Relaxed structures from a DFT study of these cases:
- a 2-atom Sb cluster on monolayer WS2
- a single Sb adatom on monolayer WS2
- a 3-atom Sb cluster on monolayer WS2
- a 4-atom Sb cluster on monolayer WS2
- a 5-atom Sb cluster on monolayer WS2
- a 6-atom Sb cluster on monolayer WS2

They can include metastable forms and reference structures, such as a clean host or a free molecule. Learned potentials proposed many of the starting structures, and made any amorphous part.

A slab (S32SbW16, net moment 3 μB), relaxed in r2SCAN+rVV10:
49
Lattice="12.6804 0 0 6.3402 10.9816 0 0 0 21.6" pbc="T T F"
S 1.586 0.915 1.998
S 4.755 0.913 1.998
S 7.926 0.916 2.001
S 11.094 0.913 1.998
S 3.169 3.662 1.998
S 6.342 3.662 1.999
S 9.508 3.662 1.999
S 12.682 3.662 1.998
S 4.756 6.405 2.002
S 7.924 6.403 1.999
S 11.095 6.405 2.001
S 14.265 6.406 2.002
S 6.338 9.151 1.997
S 9.512 9.152 1.997
S 12.681 9.151 2.001
S 15.851 9.152 2.002
W 0 0 3.56
W 3.17 0 3.562
W 6.34 0.001 3.563
W 9.511 0.001 3.564
W 1.585 2.745 3.561
W 4.754 2.745 3.558
W 7.925 2.746 3.565
W 11.097 2.745 3.557
W 3.171 5.49 3.564
W 6.341 5.49 3.566
W 9.51 5.49 3.564
W 12.68 5.49 3.564
W 4.756 8.236 3.564
W 7.925 8.238 3.558
W 11.095 8.236 3.563
W 14.265 8.236 3.564
S 1.584 0.915 5.124
S 4.754 0.916 5.125
S 7.925 0.915 5.128
S 11.098 0.917 5.124
S 3.171 3.658 5.125
S 6.337 3.658 5.125
S 9.514 3.658 5.124
S 12.68 3.658 5.125
S 4.755 6.406 5.129
S 7.926 6.41 5.124
S 11.095 6.406 5.128
S 14.265 6.405 5.127
S 6.342 9.152 5.124
S 9.509 9.151 5.124
S 12.679 9.152 5.126
S 15.851 9.151 5.127
Sb 7.934 4.579 8.254

A slab (S32SbW16, net moment 3 μB), relaxed in r2SCAN+rVV10:
49
Lattice="12.6804 0 0 6.3402 10.9816 0 0 0 21.6" pbc="T T F"
S 1.584 0.915 2.002
S 4.755 0.916 2.001
S 7.926 0.915 2.002
S 11.095 0.913 2
S 3.17 3.661 2.002
S 6.34 3.661 2.002
S 9.509 3.66 1.999
S 12.682 3.66 1.999
S 4.755 6.408 2.003
S 7.924 6.404 1.998
S 11.095 6.405 1.998
S 14.266 6.404 1.998
S 6.338 9.152 1.999
S 9.511 9.153 1.997
S 12.679 9.153 1.997
S 15.853 9.152 1.999
W -0.001 -0.001 3.565
W 3.17 -0.001 3.563
W 6.34 -0.001 3.563
W 9.511 -0.001 3.565
W 1.584 2.745 3.564
W 4.755 2.746 3.565
W 7.926 2.745 3.564
W 11.095 2.747 3.559
W 3.17 5.492 3.564
W 6.341 5.492 3.564
W 9.51 5.491 3.561
W 12.68 5.491 3.561
W 4.755 8.238 3.567
W 7.927 8.235 3.557
W 11.095 8.236 3.56
W 14.264 8.235 3.557
S 1.585 0.915 5.128
S 4.755 0.914 5.126
S 7.925 0.915 5.128
S 11.095 0.918 5.125
S 3.17 3.661 5.126
S 6.341 3.661 5.126
S 9.512 3.661 5.124
S 12.679 3.661 5.124
S 4.755 6.406 5.129
S 7.927 6.407 5.124
S 11.095 6.406 5.123
S 14.264 6.407 5.124
S 6.345 9.15 5.124
S 9.51 9.149 5.123
S 12.681 9.149 5.123
S 15.846 9.15 5.124
Sb 17.436 10.044 8.251

A slab (S32SbW16, net moment 3 μB), relaxed in PBEsol:
49
Lattice="12.5852 0 0 6.2926 10.8991 0 0 0 21.4378" pbc="T T F"
S 1.573 0.908 1.965
S 4.721 0.909 1.966
S 7.866 0.909 1.97
S 11.011 0.908 1.966
S 3.147 3.634 1.967
S 6.294 3.634 1.968
S 9.437 3.634 1.968
S 12.584 3.634 1.966
S 4.72 6.358 1.97
S 7.866 6.356 1.968
S 11.011 6.357 1.97
S 14.159 6.358 1.971
S 6.292 9.082 1.967
S 9.439 9.081 1.966
S 12.585 9.082 1.971
S 15.731 9.082 1.971
W 0 0 3.533
W 3.146 0 3.532
W 6.292 0.001 3.537
W 9.44 0.001 3.536
W 1.573 2.725 3.532
W 4.718 2.724 3.532
W 7.866 2.727 3.538
W 11.013 2.724 3.532
W 3.147 5.448 3.537
W 6.294 5.449 3.538
W 9.437 5.449 3.538
W 12.585 5.448 3.536
W 4.721 8.174 3.537
W 7.866 8.175 3.532
W 11.011 8.174 3.537
W 14.158 8.174 3.538
S 1.573 0.908 5.099
S 4.717 0.908 5.101
S 7.866 0.908 5.105
S 11.014 0.908 5.102
S 3.145 3.631 5.102
S 6.296 3.635 5.107
S 9.436 3.635 5.107
S 12.586 3.631 5.101
S 4.72 6.357 5.105
S 7.865 6.354 5.107
S 11.012 6.358 5.105
S 14.158 6.356 5.103
S 6.294 9.085 5.102
S 9.438 9.085 5.101
S 12.584 9.083 5.103
S 15.733 9.084 5.103
Sb 7.867 4.542 7.861

A slab (S32SbW16, net moment 3 μB), relaxed in rev-vdW-DF2:
49
Lattice="12.6932 0 0 6.3466 10.9926 0 0 0 21.6218" pbc="T T F"
S 1.585 0.916 1.989
S 4.762 0.917 1.99
S 7.932 0.917 1.992
S 11.107 0.917 1.99
S 3.174 3.664 1.99
S 6.346 3.662 1.989
S 9.521 3.664 1.99
S 12.692 3.664 1.99
S 4.759 6.413 1.991
S 7.935 6.414 1.989
S 11.106 6.413 1.992
S 14.28 6.414 1.993
S 6.347 9.161 1.991
S 9.521 9.158 1.99
S 12.693 9.16 1.994
S 15.866 9.159 1.992
W 0 0 3.566
W 3.173 0 3.562
W 6.346 0.001 3.568
W 9.52 0.001 3.565
W 1.587 2.748 3.564
W 4.759 2.748 3.565
W 7.933 2.749 3.567
W 11.108 2.748 3.565
W 3.174 5.496 3.566
W 6.348 5.496 3.564
W 9.519 5.496 3.567
W 12.693 5.496 3.566
W 4.761 8.244 3.567
W 7.933 8.246 3.565
W 11.106 8.244 3.569
W 14.28 8.244 3.569
S 1.588 0.916 5.139
S 4.757 0.915 5.141
S 7.935 0.917 5.143
S 11.106 0.915 5.141
S 3.172 3.664 5.141
S 6.347 3.666 5.14
S 9.52 3.664 5.141
S 12.695 3.664 5.141
S 4.762 6.411 5.142
S 7.932 6.412 5.14
S 11.106 6.41 5.144
S 14.28 6.41 5.142
S 6.346 9.161 5.142
S 9.519 9.164 5.141
S 12.693 9.161 5.143
S 15.868 9.162 5.142
Sb 7.936 4.582 8.126

A slab (S32Sb2W16), relaxed in r2SCAN+rVV10:
50
Lattice="12.6804 0 0 6.3402 10.9816 0 0 0 21.6" pbc="T T F"
S 1.587 0.913 2
S 4.752 0.916 1.999
S 7.926 0.915 1.999
S 11.095 0.915 2
S 3.172 3.661 1.999
S 6.339 3.66 2
S 9.51 3.66 2.001
S 12.679 3.661 1.999
S 4.755 6.406 2
S 7.925 6.406 2
S 11.095 6.407 2
S 14.266 6.406 2
S 12.68 9.149 1.998
S 6.34 9.151 2
S 9.511 9.152 1.999
S 15.85 9.152 2
W 0 0 3.561
W 3.169 -0.001 3.567
W 9.51 0 3.564
W 1.586 2.746 3.559
W 4.754 2.747 3.563
W 7.925 2.745 3.563
W 11.096 2.745 3.563
W 3.17 5.491 3.563
W 6.34 5.491 3.563
W 9.51 5.491 3.563
W 12.681 5.491 3.562
W 4.755 8.236 3.562
W 7.925 8.236 3.562
W 11.096 8.236 3.563
W 14.266 8.236 3.562
W 12.681 10.98 3.559
S 1.582 0.918 5.125
S 4.759 0.915 5.12
S 7.923 0.914 5.125
S 11.096 0.915 5.126
S 3.168 3.661 5.126
S 6.341 3.661 5.126
S 9.51 3.66 5.126
S 12.682 3.66 5.125
S 4.755 6.406 5.125
S 7.926 6.406 5.126
S 11.096 6.404 5.126
S 14.265 6.406 5.125
S 9.51 9.147 5.123
S 6.34 9.152 5.126
S 12.682 9.153 5.126
S 15.851 9.15 5.126
Sb 8.643 10.27 8.559
Sb 4.343 0.697 8.691

A slab (S32Sb2W16), relaxed in r2SCAN+rVV10:
50
Lattice="12.6804 0 0 6.3402 10.9816 0 0 0 21.6" pbc="T T F"
S 1.585 0.916 1.999
S 4.756 0.916 2
S 7.925 0.915 2.001
S 11.095 0.916 2
S 3.171 3.661 2
S 6.34 3.661 2.001
S 9.51 3.66 2
S 12.681 3.66 2
S 4.755 6.406 2.001
S 7.925 6.409 2.002
S 11.096 6.405 1.999
S 14.266 6.406 2
S 6.342 9.15 2.001
S 9.507 9.15 2.001
S 12.681 9.151 2
S 15.851 9.151 2
W 0 0.001 3.56
W 3.169 0.001 3.56
W 6.339 -0.001 3.563
W 9.51 0 3.563
W 1.585 2.746 3.562
W 4.755 2.746 3.563
W 7.925 2.746 3.563
W 11.095 2.745 3.562
W 3.169 5.49 3.562
W 6.34 5.49 3.562
W 9.511 5.49 3.561
W 12.681 5.49 3.562
W 4.754 8.236 3.562
W 7.924 8.236 3.569
W 11.096 8.234 3.56
W 14.265 8.236 3.563
S 1.585 0.916 5.125
S 4.754 0.915 5.125
S 7.925 0.915 5.125
S 11.096 0.915 5.125
S 3.17 3.661 5.125
S 6.34 3.661 5.126
S 9.511 3.661 5.125
S 12.681 3.661 5.125
S 4.755 6.406 5.126
S 7.926 6.4 5.124
S 11.097 6.406 5.125
S 14.265 6.405 5.125
S 6.335 9.155 5.124
S 9.515 9.154 5.12
S 12.68 9.151 5.125
S 15.851 9.151 5.126
Sb 6.969 7.661 8.522
Sb 9.058 8.99 8.739

A slab (S32Sb2W16), relaxed in r2SCAN+rVV10:
50
Lattice="12.6804 0 0 6.3402 10.9816 0 0 0 21.6" pbc="T T F"
S 1.584 0.916 1.999
S 4.755 0.916 1.998
S 7.926 0.916 1.999
S 11.095 0.915 2
S 3.17 3.66 2
S 6.34 3.66 2
S 9.51 3.66 1.999
S 12.68 3.66 1.999
S 4.755 6.405 1.999
S 7.925 6.405 1.999
S 11.095 6.406 1.999
S 14.266 6.405 1.999
S 6.34 9.151 1.999
S 9.511 9.151 1.999
S 12.68 9.151 1.998
S 15.851 9.151 1.999
W 0.001 0 3.563
W 3.171 0.001 3.561
W 6.341 0.001 3.561
W 9.511 0 3.563
W 1.586 2.746 3.563
W 4.756 2.746 3.563
W 7.926 2.746 3.563
W 11.096 2.746 3.563
W 3.171 5.491 3.563
W 6.34 5.491 3.563
W 9.51 5.491 3.562
W 12.682 5.491 3.562
W 4.755 8.236 3.563
W 7.925 8.236 3.561
W 11.096 8.237 3.563
W 14.266 8.236 3.561
S 1.585 0.915 5.126
S 4.755 0.914 5.126
S 7.925 0.914 5.126
S 11.095 0.915 5.126
S 3.17 3.661 5.126
S 6.34 3.66 5.127
S 9.51 3.661 5.127
S 12.68 3.66 5.127
S 4.755 6.406 5.127
S 7.925 6.406 5.127
S 11.095 6.404 5.122
S 14.265 6.406 5.127
S 6.34 9.151 5.126
S 9.508 9.152 5.124
S 12.682 9.152 5.124
S 15.85 9.151 5.126
Sb 11.09 7.874 8.388
Sb 11.132 6.095 10.117

A slab (S32Sb2W16), relaxed in r2SCAN+rVV10:
50
Lattice="12.6804 0 0 6.3402 10.9816 0 0 0 21.6" pbc="T T F"
S 1.585 0.915 2.001
S 4.754 0.915 2.001
S 7.926 0.916 1.999
S 11.096 0.916 1.998
S 3.17 3.659 2
S 6.34 3.659 1.999
S 9.51 3.662 2.001
S 12.681 3.66 1.999
S 4.755 6.408 2
S 7.927 6.407 2
S 11.094 6.406 2.001
S 14.265 6.405 1.998
S 6.339 9.15 2.002
S 9.51 9.151 2.002
S 12.679 9.151 1.999
S 15.854 9.151 1.998
W 3.17 0 3.564
W 6.341 0 3.562
W 9.512 0.002 3.559
W 12.68 0.001 3.562
W 1.585 2.746 3.564
W 4.755 2.746 3.564
W 7.925 2.746 3.563
W 11.095 2.746 3.562
W 3.17 5.491 3.561
W 6.341 5.49 3.56
W 9.511 5.491 3.564
W 12.68 5.49 3.561
W 4.756 8.234 3.567
W 7.925 8.236 3.564
W 11.095 8.236 3.564
W 14.264 8.235 3.558
S 1.584 0.915 5.126
S 4.756 0.915 5.125
S 7.926 0.915 5.125
S 11.095 0.917 5.125
S 3.17 3.662 5.126
S 6.341 3.662 5.126
S 9.511 3.66 5.125
S 12.68 3.662 5.125
S 4.756 6.399 5.123
S 7.924 6.405 5.127
S 11.097 6.405 5.126
S 14.265 6.406 5.125
S 6.343 9.154 5.128
S 9.51 9.151 5.127
S 12.682 9.151 5.125
S 15.847 9.153 5.115
Sb 15.948 8.632 8.605
Sb 5.539 7.626 8.654

A slab (S32Sb2W16), relaxed in r2SCAN+rVV10:
50
Lattice="12.6804 0 0 6.3402 10.9816 0 0 0 21.6" pbc="T T F"
S 1.585 0.916 2
S 4.755 0.915 2
S 7.925 0.915 1.999
S 11.095 0.916 1.998
S 3.17 3.66 2
S 6.341 3.66 1.999
S 9.511 3.661 2
S 12.68 3.661 2.001
S 4.755 6.408 2
S 7.926 6.405 1.999
S 11.095 6.406 2.001
S 14.265 6.406 2
S 6.338 9.15 2.001
S 9.511 9.151 2
S 12.68 9.151 2
S 15.852 9.15 2
W 3.17 0 3.563
W 6.341 0 3.562
W 9.511 0.001 3.561
W 12.679 0.002 3.56
W 1.585 2.746 3.563
W 4.755 2.746 3.562
W 7.926 2.745 3.562
W 11.095 2.746 3.563
W 3.17 5.49 3.561
W 6.341 5.49 3.56
W 9.511 5.49 3.563
W 12.68 5.491 3.563
W 4.754 8.235 3.568
W 7.926 8.234 3.561
W 11.096 8.236 3.564
W 14.265 8.236 3.562
S 1.585 0.915 5.125
S 4.755 0.915 5.125
S 7.926 0.915 5.125
S 11.096 0.915 5.126
S 3.17 3.66 5.126
S 6.34 3.661 5.125
S 9.51 3.66 5.126
S 12.68 3.661 5.126
S 4.755 6.4 5.123
S 7.925 6.406 5.127
S 11.095 6.405 5.126
S 14.266 6.406 5.126
S 6.344 9.154 5.12
S 9.509 9.151 5.126
S 12.681 9.152 5.126
S 15.846 9.155 5.124
Sb 16.422 7.66 8.503
Sb 5.915 8.842 8.728

A slab (S32Sb2W16), relaxed in PBEsol:
50
Lattice="12.5852 0 0 6.2926 10.8991 0 0 0 21.4378" pbc="T T F"
S 1.574 0.91 1.966
S 4.72 0.909 1.969
S 7.865 0.908 1.969
S 11.01 0.909 1.967
S 3.147 3.631 1.967
S 6.292 3.632 1.969
S 9.439 3.631 1.967
S 12.585 3.632 1.967
S 4.72 6.358 1.968
S 7.865 6.364 1.973
S 11.014 6.358 1.966
S 14.158 6.359 1.967
S 6.297 9.078 1.973
S 9.433 9.079 1.974
S 12.586 9.082 1.969
S 15.731 9.082 1.968
W 0.001 0.002 3.531
W 3.145 0.002 3.534
W 6.292 0 3.536
W 9.44 0 3.535
W 1.573 2.726 3.535
W 4.719 2.725 3.537
W 7.866 2.725 3.536
W 11.013 2.725 3.535
W 3.146 5.449 3.533
W 6.292 5.449 3.535
W 9.441 5.449 3.531
W 12.587 5.449 3.534
W 4.719 8.174 3.535
W 7.864 8.174 3.55
W 11.013 8.172 3.534
W 14.159 8.174 3.536
S 1.572 0.91 5.102
S 4.718 0.908 5.102
S 7.866 0.908 5.101
S 11.014 0.908 5.101
S 3.145 3.635 5.102
S 6.293 3.633 5.104
S 9.44 3.635 5.101
S 12.586 3.634 5.102
S 7.867 6.348 5.106
S 4.717 6.357 5.104
S 11.013 6.356 5.102
S 14.159 6.356 5.101
S 6.284 9.088 5.106
S 9.446 9.087 5.104
S 12.585 9.082 5.102
S 15.731 9.083 5.103
Sb 6.894 7.581 8.271
Sb 8.989 8.907 8.553

A slab (S32Sb2W16), relaxed in rev-vdW-DF2:
50
Lattice="12.6932 0 0 6.3466 10.9926 0 0 0 21.6218" pbc="T T F"
S 1.587 0.917 1.989
S 4.76 0.917 1.991
S 7.933 0.916 1.992
S 11.106 0.917 1.99
S 3.174 3.664 1.991
S 6.346 3.663 1.991
S 9.52 3.663 1.99
S 12.693 3.664 1.99
S 4.759 6.412 1.99
S 7.933 6.418 1.993
S 11.108 6.412 1.989
S 14.28 6.413 1.99
S 6.351 9.158 1.992
S 9.515 9.157 1.993
S 12.694 9.16 1.991
S 15.866 9.16 1.991
W 0 0.001 3.562
W 3.172 0.001 3.564
W 6.346 0 3.567
W 9.521 0 3.566
W 1.587 2.749 3.565
W 4.76 2.749 3.568
W 7.934 2.749 3.567
W 11.107 2.748 3.566
W 3.173 5.496 3.565
W 6.346 5.496 3.564
W 9.522 5.496 3.563
W 12.694 5.496 3.565
W 4.759 8.244 3.564
W 7.932 8.244 3.577
W 11.107 8.242 3.564
W 14.28 8.244 3.567
S 1.586 0.917 5.142
S 4.759 0.915 5.142
S 7.934 0.916 5.141
S 11.108 0.916 5.141
S 3.172 3.665 5.142
S 6.347 3.665 5.143
S 9.521 3.665 5.141
S 12.694 3.665 5.141
S 4.759 6.412 5.142
S 7.934 6.403 5.142
S 11.108 6.411 5.142
S 14.28 6.411 5.141
S 6.338 9.166 5.141
S 9.526 9.164 5.138
S 12.693 9.16 5.142
S 15.867 9.161 5.142
Sb 6.949 7.655 8.469
Sb 9.06 8.995 8.693

A slab (S32Sb2W16), relaxed in PBEsol:
50
Lattice="12.5852 0 0 6.2926 10.8991 0 0 0 21.4378" pbc="T T F"
S 1.574 0.909 1.968
S 4.719 0.908 1.968
S 7.865 0.908 1.968
S 11.012 0.908 1.969
S 3.146 3.633 1.968
S 6.292 3.633 1.968
S 9.438 3.632 1.968
S 12.586 3.633 1.968
S 4.72 6.359 1.968
S 7.865 6.359 1.967
S 11.012 6.36 1.968
S 14.158 6.358 1.968
S 6.293 9.082 1.969
S 9.441 9.081 1.97
S 12.583 9.081 1.97
S 15.731 9.082 1.969
W 0.001 0 3.536
W 3.147 0.001 3.535
W 6.292 0.001 3.535
W 9.439 0 3.536
W 1.574 2.725 3.536
W 4.72 2.725 3.535
W 7.865 2.725 3.535
W 11.012 2.726 3.536
W 3.147 5.45 3.535
W 6.292 5.45 3.535
W 9.437 5.449 3.534
W 12.587 5.449 3.534
W 4.72 8.174 3.536
W 7.866 8.174 3.536
W 11.012 8.175 3.541
W 14.158 8.174 3.536
S 1.573 0.908 5.103
S 4.72 0.909 5.103
S 7.865 0.908 5.103
S 11.012 0.909 5.103
S 3.147 3.634 5.103
S 6.292 3.634 5.103
S 9.438 3.633 5.104
S 12.586 3.632 5.104
S 4.719 6.357 5.103
S 7.865 6.357 5.104
S 11.011 6.354 5.097
S 14.16 6.357 5.104
S 6.293 9.083 5.103
S 9.436 9.084 5.106
S 12.588 9.084 5.105
S 15.731 9.083 5.103
Sb 11.037 7.607 8.207
Sb 11.08 5.767 9.883

A slab (S32Sb2W16), relaxed in rev-vdW-DF2:
50
Lattice="12.6932 0 0 6.3466 10.9926 0 0 0 21.6218" pbc="T T F"
S 1.587 0.917 1.992
S 4.759 0.916 1.99
S 7.933 0.916 1.99
S 11.107 0.917 1.992
S 3.173 3.664 1.989
S 6.346 3.664 1.989
S 9.52 3.664 1.989
S 12.694 3.667 1.994
S 4.76 6.413 1.989
S 7.933 6.412 1.99
S 11.11 6.411 1.992
S 14.278 6.411 1.992
S 6.346 9.161 1.992
S 9.519 9.161 1.991
S 12.693 9.161 1.991
S 15.866 9.161 1.991
W 0 0.001 3.567
W 3.174 -0.001 3.567
W 6.346 0 3.565
W 9.519 0 3.566
W 1.59 2.748 3.566
W 4.761 2.747 3.565
W 7.932 2.748 3.564
W 11.104 2.748 3.566
W 3.174 5.495 3.564
W 6.346 5.496 3.565
W 9.519 5.495 3.564
W 12.694 5.498 3.574
W 4.76 8.244 3.566
W 7.934 8.244 3.567
W 11.106 8.245 3.565
W 14.28 8.246 3.566
S 1.588 0.916 5.142
S 4.761 0.916 5.142
S 7.933 0.917 5.141
S 11.105 0.916 5.142
S 3.176 3.663 5.141
S 6.346 3.663 5.14
S 9.517 3.663 5.141
S 12.695 3.659 5.135
S 4.761 6.411 5.141
S 7.933 6.411 5.142
S 11.101 6.415 5.141
S 14.286 6.416 5.141
S 6.347 9.16 5.141
S 9.52 9.16 5.144
S 12.694 9.162 5.143
S 15.867 9.161 5.142
Sb 12.585 6.476 8.413
Sb 12.711 3.972 8.576

A slab (S32Sb3W16, net moment 1 μB), relaxed in r2SCAN+rVV10:
51
Lattice="12.6804 0 0 6.3402 10.9816 0 0 0 21.6" pbc="T T F"
S 1.588 0.917 2.002
S 4.757 0.916 2.006
S 7.922 0.918 2.003
S 11.096 0.917 1.999
S 3.173 3.657 2.003
S 6.34 3.659 2.005
S 9.509 3.66 2.004
S 12.681 3.659 2.001
S 4.757 6.409 1.996
S 7.926 6.405 2.002
S 11.094 6.406 2.001
S 14.264 6.404 1.996
S 6.341 9.151 1.998
S 9.513 9.152 2.004
S 12.678 9.155 2.002
S 15.854 9.152 1.992
W -0.001 0 3.56
W 3.17 0 3.566
W 6.34 0 3.567
W 9.509 -0.001 3.558
W 1.585 2.745 3.564
W 4.755 2.745 3.569
W 7.924 2.745 3.567
W 11.094 2.744 3.563
W 3.173 5.489 3.558
W 6.338 5.49 3.562
W 9.509 5.49 3.565
W 12.675 5.487 3.559
W 7.925 8.235 3.562
W 11.096 8.235 3.565
W 14.267 8.24 3.555
W 17.433 8.237 3.556
S 1.584 0.915 5.125
S 4.755 0.914 5.13
S 7.929 0.913 5.128
S 11.095 0.913 5.123
S 3.17 3.665 5.13
S 6.34 3.664 5.13
S 9.511 3.66 5.126
S 12.68 3.66 5.125
S 4.755 6.409 5.12
S 7.924 6.407 5.126
S 11.095 6.405 5.126
S 14.264 6.406 5.106
S 12.687 9.148 5.128
S 6.341 9.153 5.121
S 9.51 9.15 5.125
S 15.851 9.152 5.117
Sb 14.204 5.957 8.518
Sb 4.22 5.837 8.62
Sb 15.502 8.333 8.668

A slab (S32Sb3W16, net moment 1 μB), relaxed in r2SCAN+rVV10:
51
Lattice="12.6804 0 0 6.3402 10.9816 0 0 0 21.6" pbc="T T F"
S 1.585 0.916 2.003
S 4.755 0.914 1.999
S 7.924 0.915 1.998
S 11.095 0.913 1.994
S 3.169 3.661 1.999
S 6.341 3.662 2
S 9.509 3.662 1.997
S 12.683 3.66 1.997
S 4.755 6.405 2.003
S 7.925 6.407 2.003
S 11.094 6.407 1.999
S 14.267 6.406 1.998
S 15.851 9.15 1.998
S 6.34 9.151 2.002
S 9.51 9.151 2.002
S 12.68 9.151 2
W 3.173 -0.001 3.562
W 6.34 0 3.562
W 9.51 0 3.559
W 12.676 0.001 3.562
W 1.587 2.748 3.566
W 4.756 2.745 3.559
W 7.926 2.745 3.562
W 11.094 2.743 3.556
W 3.169 5.49 3.564
W 6.34 5.49 3.565
W 9.512 5.49 3.564
W 12.681 5.493 3.559
W 4.754 8.236 3.565
W 7.926 8.237 3.566
W 11.095 8.236 3.564
W 14.266 8.236 3.56
S 1.585 0.913 5.123
S 4.756 0.915 5.126
S 7.926 0.914 5.124
S 11.091 0.917 5.123
S 3.174 3.66 5.126
S 6.341 3.658 5.125
S 9.514 3.657 5.125
S 12.675 3.664 5.12
S 4.754 6.405 5.128
S 7.926 6.405 5.127
S 11.097 6.405 5.127
S 14.263 6.407 5.126
S 6.339 9.153 5.128
S 9.512 9.152 5.128
S 12.682 9.151 5.125
S 15.849 9.153 5.125
Sb 14.161 4.292 8.382
Sb 11.742 2.789 8.463
Sb 1.491 1.598 8.622

A slab (S32Sb3W16, net moment 1 μB), relaxed in r2SCAN+rVV10:
51
Lattice="12.6804 0 0 6.3402 10.9816 0 0 0 21.6" pbc="T T F"
S 1.584 0.915 1.997
S 4.756 0.916 1.998
S 7.925 0.915 1.999
S 11.096 0.917 2
S 3.171 3.661 2.001
S 6.34 3.662 2.001
S 9.513 3.66 2.003
S 12.678 3.658 2
S 4.756 6.405 2.003
S 7.925 6.405 2.002
S 11.093 6.407 1.994
S 14.268 6.407 1.999
S 15.851 9.15 2
S 6.34 9.151 2.002
S 9.509 9.151 1.997
S 12.681 9.152 1.998
W 0.001 0.001 3.563
W 3.171 0 3.558
W 6.34 0 3.561
W 1.586 2.743 3.561
W 4.755 2.745 3.564
W 7.924 2.745 3.561
W 11.096 2.744 3.569
W 3.169 5.49 3.565
W 6.341 5.49 3.566
W 9.513 5.493 3.563
W 12.678 5.494 3.556
W 4.755 8.237 3.565
W 7.926 8.237 3.564
W 11.095 8.237 3.558
W 14.265 8.236 3.562
W 15.85 10.98 3.56
S 1.588 0.915 5.124
S 4.755 0.914 5.124
S 7.925 0.914 5.125
S 11.094 0.909 5.126
S 3.168 3.659 5.128
S 6.34 3.659 5.127
S 9.505 3.661 5.125
S 12.685 3.665 5.124
S 4.754 6.406 5.127
S 7.927 6.407 5.128
S 11.099 6.409 5.122
S 14.261 6.405 5.126
S 6.341 9.152 5.128
S 9.512 9.153 5.124
S 12.68 9.151 5.123
S 15.849 9.152 5.126
Sb 12.922 2.258 8.404
Sb 11.797 4.878 8.496
Sb 10.254 2.651 8.587

A slab (S32Sb3W16, net moment 1 μB), relaxed in r2SCAN+rVV10:
51
Lattice="12.6804 0 0 6.3402 10.9816 0 0 0 21.6" pbc="T T F"
S 1.585 0.919 2
S 4.755 0.917 1.996
S 7.925 0.917 1.996
S 11.095 0.917 1.995
S 3.168 3.659 2.002
S 6.34 3.661 2.002
S 9.511 3.661 2.002
S 12.682 3.659 2.002
S 4.757 6.405 2.001
S 7.925 6.406 2.004
S 11.094 6.406 2.001
S 14.265 6.406 1.999
S 6.341 9.15 1.999
S 12.68 9.15 1.998
S 15.851 9.15 1.998
S 9.51 9.15 1.999
W 3.173 0 3.558
W 6.341 0 3.558
W 9.51 0 3.558
W 12.677 0 3.558
W 1.585 2.746 3.569
W 4.755 2.743 3.563
W 7.925 2.744 3.563
W 11.095 2.743 3.563
W 3.171 5.492 3.561
W 6.34 5.491 3.566
W 9.511 5.491 3.566
W 12.68 5.492 3.561
W 4.755 8.237 3.562
W 7.925 8.238 3.564
W 11.095 8.237 3.563
W 14.265 8.236 3.562
S 1.585 0.909 5.124
S 4.756 0.912 5.123
S 7.925 0.913 5.123
S 11.094 0.911 5.122
S 3.174 3.664 5.126
S 6.34 3.658 5.127
S 9.51 3.658 5.127
S 12.677 3.664 5.126
S 4.754 6.407 5.127
S 7.925 6.407 5.127
S 11.096 6.407 5.127
S 14.266 6.407 5.126
S 6.339 9.155 5.126
S 9.511 9.154 5.127
S 12.681 9.153 5.124
S 15.85 9.152 5.123
Sb 3.005 1.235 8.433
Sb 12.832 1.184 8.441
Sb 14.22 3.498 8.649

A slab (S32Sb3W16, net moment 1 μB), relaxed in r2SCAN+rVV10:
51
Lattice="12.6804 0 0 6.3402 10.9816 0 0 0 21.6" pbc="T T F"
S 1.586 0.913 1.999
S 4.755 0.908 1.995
S 7.927 0.911 1.996
S 11.096 0.914 2
S 3.166 3.661 1.989
S 6.343 3.66 2.007
S 9.513 3.662 1.997
S 12.68 3.663 1.997
S 4.753 6.41 1.996
S 7.929 6.411 1.996
S 11.096 6.406 2.005
S 14.264 6.407 2
S 6.341 9.152 2.003
S 9.511 9.151 2.004
S 12.68 9.151 2.004
S 15.851 9.15 2.002
W 0.001 0.002 3.564
W 3.17 0.001 3.565
W 6.342 0.002 3.565
W 1.585 2.746 3.559
W 4.742 2.735 3.551
W 7.937 2.735 3.561
W 11.097 2.745 3.559
W 3.169 5.489 3.56
W 6.343 5.508 3.556
W 9.506 5.491 3.564
W 12.682 5.49 3.565
W 4.755 8.237 3.565
W 7.926 8.236 3.566
W 11.095 8.237 3.567
W 14.265 8.236 3.564
W 15.849 10.98 3.563
S 1.586 0.92 5.129
S 4.754 0.916 5.13
S 7.926 0.913 5.129
S 11.096 0.916 5.126
S 3.164 3.662 5.116
S 6.332 3.659 5.099
S 9.515 3.658 5.126
S 12.684 3.657 5.124
S 4.756 6.406 5.128
S 7.923 6.407 5.13
S 11.095 6.404 5.128
S 14.268 6.404 5.129
S 6.34 9.153 5.128
S 9.51 9.152 5.128
S 12.681 9.153 5.13
S 15.85 9.151 5.127
Sb 6.717 3.606 7.662
Sb 14.725 3.628 8.084
Sb 4.463 3.646 9.104
